Relaxed structures: Ag3Sn with Ni on 5 of 18 Ag sites and Sb on 2 of 6 Sn sites

The cell and atoms relaxed within their starting symmetry. The learned potential PET-MAD chose the sites of any additives.

The crystal (Ag13Ni5Sb2Sn4), relaxed in r2SCAN:
24
Lattice="6.0124 0.1085 -0.142 2.8832 7.2728 -0.0695 0.2887 1.6475 9.4791" pbc="T T T"
Ag 2.264 3.004 0.846
Sb 5.274 3.053 1.061
Ag 3.786 0.566 1.612
Ag 0.847 0.547 1.682
Ag 5.239 5.544 2.387
Sb 2.268 5.419 2.711
Ni 3.731 3.305 3.148
Ni 6.901 3.357 3.124
Ag 5.349 1.341 3.94
Sn 2.438 1.283 4.121
Ni 6.748 6.394 4.436
Ni 3.83 6.447 4.533
Sn 5.272 4.299 5.07
Ag 2.374 4.244 5.37
Ni 3.967 2.188 6.217
Ag 0.851 2.127 6.313
Sn 8.263 7.094 6.488
Ag 5.369 7.037 6.704
Ag 3.968 4.689 7.722
Ag 6.941 4.736 7.723
Sn 2.606 2.229 8.519
Ag 5.508 2.318 8.583
Ag 3.951 7.102 9.271
Ag 6.988 7.124 9.25
